Relaxed structures from a DFT study of these cases:
- (cyclopentadienyl)tris(dimethylamido)hafnium adsorbed on a full inhibitor layer of benzenethiol (bound by PhSH → C6H5S* + ½ H2; 5.4 per nm²) on bare Cu(111)
- the reaction [C6H5S]* + HfCp(NMe2)3 → NMe2* + [C6H5S]Hf(C5H5)(NMe2)2 (HfCp(NMe2)3 = (cyclopentadienyl)tris(dimethylamido)hafnium) at a full inhibitor layer of benzenethiol (bound by PhSH → C6H5S* + ½ H2; 5.4 per nm²) on bare Cu(111)
- the reaction HfCp(NMe2)3 → C11H22HfN3* + H* (by C-H scission; HfCp(NMe2)3 = (cyclopentadienyl)tris(dimethylamido)hafnium) at a full inhibitor layer of benzenethiol (bound by PhSH → C6H5S* + ½ H2; 5.4 per nm²) on bare Cu(111)
- (cyclopentadienyl)tris(dimethylamido)hafnium adsorbed on a full inhibitor layer of benzenethiol (bound by PhSH → C6H5S* + ½ H2; 5.4 per nm²), less one molecule per cell, on bare Cu(111)
- the reaction [C6H5S]* + HfCp(NMe2)3 → NMe2* + [C6H5S]Hf(C5H5)(NMe2)2 (HfCp(NMe2)3 = (cyclopentadienyl)tris(dimethylamido)hafnium) at a full inhibitor layer of benzenethiol (bound by PhSH → C6H5S* + ½ H2; 5.4 per nm²), less one molecule per cell, on bare Cu(111)
- the reaction HfCp(NMe2)3 → C11H22HfN3* + H* (by C-H scission; HfCp(NMe2)3 = (cyclopentadienyl)tris(dimethylamido)hafnium) at a full inhibitor layer of benzenethiol (bound by PhSH → C6H5S* + ½ H2; 5.4 per nm²), less one molecule per cell, on bare Cu(111)
- the reaction HfCp(NMe2)3 → Hf(C5H5)(NMe2)2* + NMe2* (HfCp(NMe2)3 = (cyclopentadienyl)tris(dimethylamido)hafnium) at a full inhibitor layer of benzenethiol (bound by PhSH → C6H5S* + ½ H2; 5.4 per nm²), less one molecule per cell, on bare Cu(111)

They can include metastable forms and reference structures, such as a clean host or a free molecule. Learned potentials proposed many of the starting structures, and made any amorphous part.

A slab (C59Cu108H63HfN3S8), relaxed in r2SCAN+rVV10 with the first 54 atoms held:
242
Lattice="13.0813 0 0 -6.5407 11.3288 0 0 0 32.5" pbc="T T F"
Cu 2.907 0 6
Cu 7.267 0 6
Cu 11.628 0 6
Cu 0.727 1.259 6
Cu 5.087 1.259 6
Cu 9.448 1.259 6
Cu -1.454 2.518 6
Cu 2.907 2.518 6
Cu 7.267 2.518 6
Cu 0.727 3.776 6
Cu 5.087 3.776 6
Cu 9.448 3.776 6
Cu -1.454 5.035 6
Cu 2.907 5.035 6
Cu 7.267 5.035 6
Cu -3.634 6.294 6
Cu 0.727 6.294 6
Cu 5.087 6.294 6
Cu -1.454 7.553 6
Cu 2.907 7.553 6
Cu 7.267 7.553 6
Cu -3.634 8.811 6
Cu 0.727 8.811 6
Cu 5.087 8.811 6
Cu -5.814 10.07 6
Cu -1.453 10.07 6
Cu 2.907 10.07 6
Cu 1.454 0 8.056
Cu 5.814 0 8.056
Cu 10.174 0 8.056
Cu -0.727 1.259 8.056
Cu 3.634 1.259 8.056
Cu 7.994 1.259 8.056
Cu 1.454 2.518 8.056
Cu 5.814 2.518 8.056
Cu 10.174 2.518 8.056
Cu -0.727 3.776 8.056
Cu 3.634 3.776 8.056
Cu 7.994 3.776 8.056
Cu -2.907 5.035 8.056
Cu 1.454 5.035 8.056
Cu 5.814 5.035 8.056
Cu -0.727 6.294 8.056
Cu 3.634 6.294 8.056
Cu 7.994 6.294 8.056
Cu -2.907 7.553 8.056
Cu 1.454 7.553 8.056
Cu 5.814 7.553 8.056
Cu -5.087 8.811 8.056
Cu -0.727 8.811 8.056
Cu 3.634 8.811 8.056
Cu -2.907 10.07 8.056
Cu 1.454 10.07 8.056
Cu 5.814 10.07 8.056
Cu 2.177 1.236 10.121
Cu 10.888 1.243 10.096
Cu 6.524 1.258 10.137
Cu 0.001 2.511 10.118
Cu 4.346 2.513 10.094
Cu 8.71 2.504 10.111
Cu 2.185 3.756 10.116
Cu 6.54 3.761 10.1
Cu 10.891 3.752 10.109
Cu 0.004 5.019 10.079
Cu 4.354 5.024 10.138
Cu 8.714 5.027 10.131
Cu -2.194 6.279 10.088
Cu 2.168 6.268 10.112
Cu 6.515 6.275 10.103
Cu -0.016 7.541 10.141
Cu 4.34 7.542 10.087
Cu 8.726 7.535 10.106
Cu -2.197 8.786 10.096
Cu 2.175 8.793 10.108
Cu 6.535 8.811 10.092
Cu -4.366 10.067 10.102
Cu -0.001 10.052 10.077
Cu 4.351 10.053 10.125
Cu -2.197 11.321 10.112
Cu 2.162 11.308 10.106
Cu 6.525 11.311 10.098
Cu 7.187 0.017 12.135
Cu 0.713 1.243 12.114
Cu 9.378 1.221 12.118
Cu 5.103 3.77 12.127
Cu -1.445 5.026 12.076
Cu 7.202 5.106 12.144
Cu 0.681 6.29 12.144
Cu 2.845 7.503 12.129
Cu 7.273 7.543 12.072
Cu -3.666 8.831 12.136
Cu 5.138 8.805 12.129
Cu -1.465 10.04 12.066
Cu 7.249 10.02 12.149
Cu 5.068 1.223 12.163
Cu -1.4 2.55 12.152
Cu 2.858 2.462 12.177
Cu 7.245 2.488 12.18
Cu 0.719 3.751 12.163
Cu 9.534 3.759 12.151
Cu 2.957 4.982 12.175
Cu 5.078 6.295 12.186
Cu 9.441 6.261 12.205
Cu -1.432 7.527 12.166
Cu 0.692 8.767 12.161
Cu 2.957 10.023 12.152
Cu -3.606 11.281 12.219
Cu 5.106 11.283 12.152
S 10.887 1.237 13.818
S 8.001 3.853 13.82
S 1.414 10.051 13.847
S 1.474 4.946 13.92
S -2.778 7.476 13.947
S 4.278 7.565 13.901
S 4.296 2.291 13.969
S -5.039 10.864 14.038
H 7.083 8.091 14.59
H -1.386 10.844 14.57
H 0.522 2.272 14.658
H -1.48 4.913 14.7
H 5.258 4.951 14.776
H 0.465 7.547 14.989
H 5.135 10.16 15.232
H 7.168 1.54 15.321
C 4.863 0.011 15.491
C 10.982 0.844 15.54
C 4.358 1.31 15.456
C 1.371 4.075 15.469
C -2.341 6.725 15.498
C 4.409 6.793 15.494
C 7.405 8.56 15.516
C 1.29 9.464 15.517
C -5.122 9.84 15.497
C 0.841 2.791 15.555
C 7.862 3.56 15.563
C -1.742 5.471 15.596
C 4.948 5.518 15.647
C 0.774 8.201 15.797
C 7.427 2.321 16.027
C 4.886 10.922 15.962
H 10.267 2.782 16.121
H 8.55 5.528 16.083
H 2.1 11.285 16.322
C 10.623 1.821 16.466
C 8.215 4.57 16.456
H 2.216 5.727 16.546
H 3.572 8.507 16.485
C 1.695 10.31 16.549
C 3.968 1.936 16.639
H 3.554 2.932 16.599
C 1.788 4.739 16.622
C 4.002 7.524 16.611
H -3.125 8.411 16.564
H 2.271 0.082 16.672
H 6.809 6.91 16.737
C -2.679 7.432 16.653
C 7.244 7.899 16.727
H -1.142 9.688 16.737
C -4.708 10.425 16.693
C -1.535 10.695 16.711
C 0.708 2.189 16.798
H 0.289 1.195 16.859
H -1.031 3.964 16.931
C -1.504 4.931 16.852
C 5.096 4.991 16.921
H 5.523 4.006 17.038
C 0.663 7.795 17.121
H 0.258 6.817 17.337
C 5.007 10.674 17.323
C 7.343 2.102 17.396
H 5.365 9.708 17.652
H 7.002 1.139 17.753
C 10.753 1.562 17.822
C 8.125 4.337 17.821
C 4.652 0.003 17.896
C 4.125 1.287 17.856
C 1.643 4.128 17.861
C -2.46 6.867 17.901
C 4.161 6.986 17.882
C 7.631 8.495 17.923
C -4.874 9.758 17.9
C 1.575 9.89 17.866
C 1.094 2.855 17.955
C -1.876 5.611 18.005
C 4.717 5.722 18.042
C 1.06 8.633 18.158
C 11.231 0.331 18.253
C 7.687 3.105 18.295
H 10.495 2.338 18.534
H 8.39 5.131 18.508
H 1.973 4.655 18.75
H 3.845 7.565 18.743
H 1.889 10.55 18.666
H 3.825 1.791 18.768
H -2.76 7.418 18.787
H -4.55 10.238 18.818
H -1.773 10.818 18.84
H 0.973 2.375 18.921
H 7.485 7.967 18.859
H -1.704 5.156 18.973
H 4.854 5.3 19.032
H 0.986 8.305 19.19
H 11.362 0.138 19.311
H 7.616 2.924 19.362
H 0.511 6.089 19.843
H 3.64 9.602 19.943
H -1.467 9.041 20.148
H 9.078 0.538 20.263
H -0.858 6.97 20.512
H 6.146 0.112 20.623
C 0.021 6.388 20.782
C 3.505 9.463 21.025
H 2.649 6.033 21.102
C -1.339 9.491 21.122
H 3.433 8.389 21.209
C 9.011 0.26 21.327
H -0.32 5.46 21.27
C -0.774 10.761 21.372
H 4.42 9.825 21.521
N 2.329 10.162 21.517
N 0.916 7.136 21.639
H 9.929 0.632 21.808
H 8.171 0.801 21.763
C 2.05 6.295 21.991
H 1.716 5.348 22.443
C -1.677 8.908 22.369
Hf 0.842 9.056 22.373
H -2.114 7.931 22.516
H 2.705 6.794 22.707
C -0.754 10.963 22.772
H 6.169 0.502 23.287
C -1.318 9.818 23.389
N 1.66 8.768 24.219
H 3.182 10.202 24.171
H -1.44 9.667 24.45
H 0.26 7.248 24.611
C 2.714 9.511 24.873
C 1.046 7.815 25.121
H 3.494 8.839 25.264
H 1.78 7.087 25.498
H 2.338 10.093 25.729
H 0.594 8.304 25.999

A slab (C59Cu108H63HfN3S8), relaxed in r2SCAN+rVV10 with the first 54 atoms held:
242
Lattice="13.0813 0 0 -6.5407 11.3288 0 0 0 32.5" pbc="T T F"
Cu 2.907 0 6
Cu 7.267 0 6
Cu 11.628 0 6
Cu 0.727 1.259 6
Cu 5.087 1.259 6
Cu 9.448 1.259 6
Cu -1.454 2.518 6
Cu 2.907 2.518 6
Cu 7.267 2.518 6
Cu 0.727 3.776 6
Cu 5.087 3.776 6
Cu 9.448 3.776 6
Cu -1.454 5.035 6
Cu 2.907 5.035 6
Cu 7.267 5.035 6
Cu -3.634 6.294 6
Cu 0.727 6.294 6
Cu 5.087 6.294 6
Cu -1.454 7.553 6
Cu 2.907 7.553 6
Cu 7.267 7.553 6
Cu -3.634 8.811 6
Cu 0.727 8.811 6
Cu 5.087 8.811 6
Cu -5.814 10.07 6
Cu -1.453 10.07 6
Cu 2.907 10.07 6
Cu 1.454 0 8.056
Cu 5.814 0 8.056
Cu 10.174 0 8.056
Cu -0.727 1.259 8.056
Cu 3.634 1.259 8.056
Cu 7.994 1.259 8.056
Cu 1.454 2.518 8.056
Cu 5.814 2.518 8.056
Cu 10.174 2.518 8.056
Cu -0.727 3.776 8.056
Cu 3.634 3.776 8.056
Cu 7.994 3.776 8.056
Cu -2.907 5.035 8.056
Cu 1.454 5.035 8.056
Cu 5.814 5.035 8.056
Cu -0.727 6.294 8.056
Cu 3.634 6.294 8.056
Cu 7.994 6.294 8.056
Cu -2.907 7.553 8.056
Cu 1.454 7.553 8.056
Cu 5.814 7.553 8.056
Cu -5.087 8.811 8.056
Cu -0.727 8.811 8.056
Cu 3.634 8.811 8.056
Cu -2.907 10.07 8.056
Cu 1.454 10.07 8.056
Cu 5.814 10.07 8.056
Cu 2.171 1.229 10.12
Cu 10.884 1.236 10.093
Cu 6.521 1.251 10.135
Cu -0.003 2.502 10.116
Cu 4.342 2.504 10.092
Cu 8.705 2.498 10.107
Cu 2.18 3.748 10.112
Cu 10.888 3.745 10.106
Cu 6.537 3.754 10.096
Cu 0.001 5.011 10.075
Cu 4.35 5.015 10.13
Cu 8.712 5.022 10.128
Cu -2.198 6.272 10.086
Cu 2.166 6.262 10.109
Cu 6.513 6.266 10.099
Cu -0.02 7.532 10.136
Cu 4.336 7.535 10.085
Cu 8.721 7.528 10.102
Cu -2.201 8.779 10.092
Cu 2.171 8.787 10.106
Cu 6.53 8.803 10.089
Cu -0.005 10.045 10.074
Cu 4.347 10.046 10.124
Cu -4.372 10.059 10.097
Cu -2.2 11.312 10.108
Cu 2.157 11.302 10.104
Cu 6.519 11.303 10.096
Cu 7.185 0.007 12.132
Cu 0.709 1.232 12.113
Cu 9.369 1.217 12.113
Cu -1.405 2.541 12.147
Cu 5.099 3.761 12.119
Cu 9.53 3.755 12.144
Cu -1.447 5.018 12.07
Cu 7.203 5.097 12.137
Cu 0.679 6.279 12.139
Cu 2.84 7.499 12.127
Cu 7.266 7.536 12.067
Cu -3.674 8.823 12.128
Cu 5.128 8.798 12.128
Cu -1.469 10.03 12.063
Cu 2.951 10.02 12.149
Cu 7.241 10.013 12.144
Cu 5.065 1.211 12.157
Cu 2.854 2.456 12.171
Cu 7.238 2.481 12.179
Cu 0.714 3.738 12.157
Cu 2.953 4.976 12.168
Cu 5.078 6.278 12.174
Cu 9.438 6.258 12.205
Cu -1.438 7.516 12.161
Cu 0.685 8.755 12.154
Cu -3.61 11.273 12.208
Cu 5.099 11.277 12.152
S 10.871 1.234 13.813
S 8 3.85 13.815
S 1.405 10.031 13.842
S 1.469 4.928 13.912
S -2.779 7.479 13.943
S 4.284 7.529 13.887
S 4.291 2.273 13.961
S -5.035 10.856 14.026
H 7.086 8.079 14.585
H -1.395 10.827 14.576
H 0.514 2.255 14.66
H -1.486 4.912 14.687
H 5.255 4.923 14.808
H 0.445 7.535 14.992
H 5.13 10.155 15.206
H 7.147 1.536 15.3
C 10.969 0.832 15.533
C 4.348 1.298 15.453
C 1.364 4.062 15.464
C -2.351 6.719 15.493
C 4.401 6.776 15.492
C 7.401 8.553 15.511
C 1.278 9.45 15.516
C -5.128 9.834 15.489
C -1.689 11.327 15.495
C 0.832 2.778 15.555
C 7.849 3.55 15.556
C -1.751 5.465 15.585
C 4.939 5.504 15.667
C 0.758 8.189 15.799
C 4.88 10.909 15.944
C 7.407 2.311 16.012
H 10.241 2.76 16.132
H 8.548 5.511 16.091
H 2.096 11.269 16.317
C 10.607 1.8 16.467
C 8.206 4.553 16.456
H 2.212 5.717 16.534
H 3.553 8.502 16.451
C 1.688 10.295 16.547
C 3.958 1.93 16.632
H 3.547 2.927 16.587
C 1.782 4.729 16.614
C -2.69 7.421 16.65
C 3.984 7.521 16.595
H -3.138 8.4 16.564
H 2.256 0.082 16.662
H 6.799 6.908 16.736
C 7.234 7.897 16.724
H -1.16 9.679 16.748
C -4.72 10.424 16.685
C -1.552 10.687 16.718
C 0.697 2.182 16.8
C -1.516 4.918 16.839
H 0.275 1.189 16.866
H -1.044 3.951 16.915
C 5.077 4.994 16.951
H 5.502 4.01 17.084
C 0.651 7.783 17.122
H 0.244 6.805 17.34
C 5.009 10.653 17.302
C 7.32 2.083 17.379
H 5.375 9.687 17.622
H 6.972 1.12 17.729
C 10.745 1.532 17.821
C 8.114 4.31 17.82
C 4.63 -0.001 17.899
C 4.107 1.284 17.852
C 1.639 4.122 17.856
C -2.475 6.85 17.896
C 4.13 7 17.874
C 7.612 8.499 17.92
C -4.893 9.762 17.894
C 1.573 9.875 17.865
C 1.085 2.851 17.955
C -1.889 5.594 17.995
C 4.688 5.74 18.058
C 11.235 0.301 18.24
C 1.054 8.62 18.158
C 7.669 3.078 18.285
H 10.485 2.3 18.541
H 8.382 5.099 18.513
H 1.975 4.65 18.741
H 3.802 7.589 18.723
H 1.892 10.535 18.664
H 3.804 1.792 18.762
H -2.776 7.396 18.784
H -4.576 10.248 18.812
H -1.803 10.817 18.846
H 0.964 2.376 18.923
H 7.455 7.98 18.86
H -1.719 5.135 18.962
H 4.812 5.334 19.056
H 0.985 8.29 19.19
H 11.376 0.102 19.296
H 7.593 2.891 19.351
H 0.533 6.02 19.847
H 3.686 9.54 19.913
H -1.375 9.001 20.094
H 9.165 0.466 20.32
H -0.826 6.934 20.492
H 6.275 0.053 20.582
C 0.038 6.337 20.777
C 3.561 9.352 20.989
H 2.648 5.925 21.134
H 3.457 8.273 21.123
C -1.26 9.453 21.068
H -0.327 5.42 21.27
C -0.675 10.713 21.326
C 9.12 0.16 21.377
H 4.495 9.663 21.487
N 2.414 10.06 21.529
N 0.936 7.075 21.636
H 10.057 0.5 21.846
H 8.302 0.705 21.849
C 2.05 6.218 22.013
C -1.641 8.884 22.309
H -2.101 7.916 22.449
Hf 0.887 8.995 22.368
H 1.694 5.288 22.483
H 2.712 6.719 22.722
C -0.684 10.921 22.724
H 6.244 0.456 23.246
C -1.285 9.79 23.333
N 1.661 8.698 24.233
H 3.227 10.083 24.197
H -1.434 9.646 24.393
H 0.202 7.233 24.608
C 2.726 9.413 24.897
C 0.995 7.779 25.13
H 3.479 8.721 25.307
H 1.695 7.031 25.533
H 2.355 10.016 25.743
H 0.539 8.294 25.992

A slab (C59Cu108H63HfN3S8), relaxed in r2SCAN+rVV10 with the first 54 atoms held:
242
Lattice="13.0813 0 0 -6.5407 11.3288 0 0 0 32.5" pbc="T T F"
Cu 2.907 0 6
Cu 7.267 0 6
Cu 11.628 0 6
Cu 0.727 1.259 6
Cu 5.087 1.259 6
Cu 9.448 1.259 6
Cu -1.454 2.518 6
Cu 2.907 2.518 6
Cu 7.267 2.518 6
Cu 0.727 3.776 6
Cu 5.087 3.776 6
Cu 9.448 3.776 6
Cu -1.454 5.035 6
Cu 2.907 5.035 6
Cu 7.267 5.035 6
Cu -3.634 6.294 6
Cu 0.727 6.294 6
Cu 5.087 6.294 6
Cu -1.454 7.553 6
Cu 2.907 7.553 6
Cu 7.267 7.553 6
Cu -3.634 8.811 6
Cu 0.727 8.811 6
Cu 5.087 8.811 6
Cu -5.814 10.07 6
Cu -1.453 10.07 6
Cu 2.907 10.07 6
Cu 1.454 0 8.056
Cu 5.814 0 8.056
Cu 10.174 0 8.056
Cu -0.727 1.259 8.056
Cu 3.634 1.259 8.056
Cu 7.994 1.259 8.056
Cu 1.454 2.518 8.056
Cu 5.814 2.518 8.056
Cu 10.174 2.518 8.056
Cu -0.727 3.776 8.056
Cu 3.634 3.776 8.056
Cu 7.994 3.776 8.056
Cu -2.907 5.035 8.056
Cu 1.454 5.035 8.056
Cu 5.814 5.035 8.056
Cu -0.727 6.294 8.056
Cu 3.634 6.294 8.056
Cu 7.994 6.294 8.056
Cu -2.907 7.553 8.056
Cu 1.454 7.553 8.056
Cu 5.814 7.553 8.056
Cu -5.087 8.811 8.056
Cu -0.727 8.811 8.056
Cu 3.634 8.811 8.056
Cu -2.907 10.07 8.056
Cu 1.454 10.07 8.056
Cu 5.814 10.07 8.056
Cu 2.187 1.215 10.124
Cu 10.889 1.238 10.1
Cu 6.515 1.265 10.13
Cu 0.005 2.501 10.133
Cu 4.345 2.512 10.088
Cu 8.709 2.503 10.108
Cu 2.183 3.745 10.111
Cu 10.893 3.739 10.095
Cu 6.54 3.767 10.097
Cu 0.009 5.008 10.069
Cu 4.352 5.034 10.13
Cu 8.705 5.016 10.096
Cu -2.184 6.287 10.075
Cu 2.163 6.267 10.102
Cu 6.51 6.281 10.101
Cu -0.025 7.546 10.123
Cu 4.333 7.548 10.085
Cu -4.353 7.556 10.097
Cu -2.183 8.825 10.142
Cu 2.153 8.797 10.108
Cu 6.532 8.816 10.086
Cu -4.337 10.044 10.12
Cu -0.031 10.055 10.101
Cu 4.344 10.054 10.122
Cu 2.153 11.311 10.097
Cu 6.529 11.306 10.097
Cu -2.165 11.302 10.157
Cu 7.161 0.034 12.097
Cu 0.715 1.235 12.127
Cu 9.381 1.228 12.116
Cu 5.108 3.814 12.112
Cu 9.532 3.773 12.136
Cu -1.454 5.01 12.05
Cu 2.952 4.985 12.147
Cu 7.206 5.125 12.146
Cu 0.665 6.287 12.117
Cu 9.432 6.261 12.096
Cu -1.478 7.473 12.143
Cu 2.829 7.507 12.116
Cu 7.269 7.543 12.069
Cu 0.64 8.765 12.143
Cu 5.137 8.819 12.121
Cu 2.926 10.034 12.133
Cu 7.278 10.01 12.136
Cu 5.069 1.282 12.157
Cu 2.86 2.445 12.159
Cu -1.405 2.544 12.164
Cu 7.252 2.508 12.181
Cu 0.723 3.75 12.175
Cu 5.063 6.328 12.199
Cu -3.652 8.722 12.233
Cu -3.552 11.226 12.174
Cu 5.108 11.274 12.154
S 10.89 1.222 13.84
S 8.019 3.881 13.832
S 1.319 10.07 13.818
S 1.508 4.978 13.916
S 4.238 7.659 13.916
S 4.289 2.406 13.968
S -2.191 8.359 14.034
S -5 10.968 13.976
H -1.302 5.537 14.416
H 7.173 8.17 14.549
H -1.363 11.013 14.495
H 0.543 2.32 14.726
H 5.22 5.028 14.774
H 0.465 7.598 15.033
C 4.874 0.137 15.432
C 4.362 1.432 15.446
H 7.118 1.634 15.357
C -1.67 5.94 15.356
C -2.237 7.217 15.391
C -5.14 9.974 15.447
H 5.115 10.227 15.397
C 1.397 4.145 15.48
C 4.417 6.888 15.5
C 7.434 8.674 15.477
C 1.246 9.557 15.479
C 10.974 0.929 15.581
C 0.846 2.872 15.609
C 7.863 3.632 15.576
C 4.94 5.605 15.649
C 0.777 8.273 15.82
C 7.392 2.412 16.06
H 10.278 2.902 16.054
H 8.619 5.582 16.08
C 4.856 11.027 16.082
H 8.578 0.092 16.215
C 10.612 1.956 16.454
H -1.061 4.229 16.481
C 8.238 4.643 16.462
C -1.527 5.202 16.524
H 2.261 5.816 16.507
H 3.649 8.621 16.507
C 1.676 10.439 16.484
H 2.153 0.266 16.617
C 1.801 4.845 16.618
C 4.054 7.626 16.63
C -2.709 7.702 16.615
H -1.19 9.742 16.59
C -4.797 10.597 16.646
C -1.559 10.758 16.617
C 3.955 2.007 16.653
H 3.536 3.002 16.655
H 6.855 7.027 16.71
C 7.248 8.034 16.695
H -3.171 8.676 16.653
C 0.657 2.334 16.874
C 5.105 5.076 16.921
H 0.215 1.353 16.968
H 5.514 4.082 17.028
C 0.753 7.879 17.136
C 7.285 2.212 17.429
H 0.402 6.886 17.387
C 4.937 10.844 17.457
C -1.967 5.703 17.742
C 4.585 0.002 17.818
C 4.08 1.298 17.839
H 6.913 1.263 17.793
C 10.705 1.765 17.824
C 8.116 4.433 17.828
C -2.577 6.952 17.775
H 5.276 9.889 17.837
C 1.706 10.027 17.798
C 1.598 4.3 17.879
C 4.238 7.089 17.897
C 7.555 8.672 17.893
C -4.998 9.957 17.861
C 1.012 3.047 18.014
C 4.767 5.813 18.05
C 1.228 8.74 18.16
C 11.15 0.548 18.331
C 7.637 3.222 18.318
H 10.44 2.58 18.488
H 8.39 5.232 18.508
H 2.151 10.677 18.541
H -1.864 5.102 18.641
H -2.99 7.347 18.697
H -1.933 10.734 18.727
H 3.747 1.756 18.765
H 1.911 4.86 18.755
H 3.982 7.689 18.764
H 7.38 8.162 18.836
H -4.752 10.484 18.778
H 0.838 2.619 18.996
H 4.922 5.39 19.038
H 1.609 8.285 19.076
Cu -0.26 9.402 19.311
H 11.25 0.408 19.402
H 7.54 3.065 19.388
H -0.363 6.454 20.035
H 3.789 9.65 20.036
H -3.191 9.299 20.141
H 2.28 6.676 20.374
H 8.786 0.311 20.457
H 4.147 0.1 20.592
H -2.342 7.861 20.717
C -2.522 8.914 20.92
N -1.257 9.667 20.949
C 0.145 6.57 20.984
H 5.817 0.397 21.057
C 3.59 9.368 21.078
C 1.541 6.683 21.163
H 3.719 8.291 21.169
C -1.581 11.078 21.236
N 2.264 9.772 21.494
C 2.145 11.227 21.469
H 4.357 9.857 21.696
H 7.721 0.222 21.873
H -3.049 9.004 21.88
Hf 0.517 8.882 21.998
H 9.462 0.362 22.095
C -0.459 6.612 22.267
H -1.899 11.195 22.279
H -1.517 6.542 22.475
C 1.803 6.804 22.548
H 2.774 6.926 23.003
C 0.567 6.75 23.235
H -1.813 9.079 23.779
N 0.16 9.819 23.776
H 2.069 10.591 24.166
H 0.429 6.814 24.304
C -1.096 9.564 24.449
C 1.118 10.427 24.673
H -1.563 10.495 24.804
H 7.296 0.067 25.047
H -0.969 8.91 25.328
H 1.309 9.794 25.554
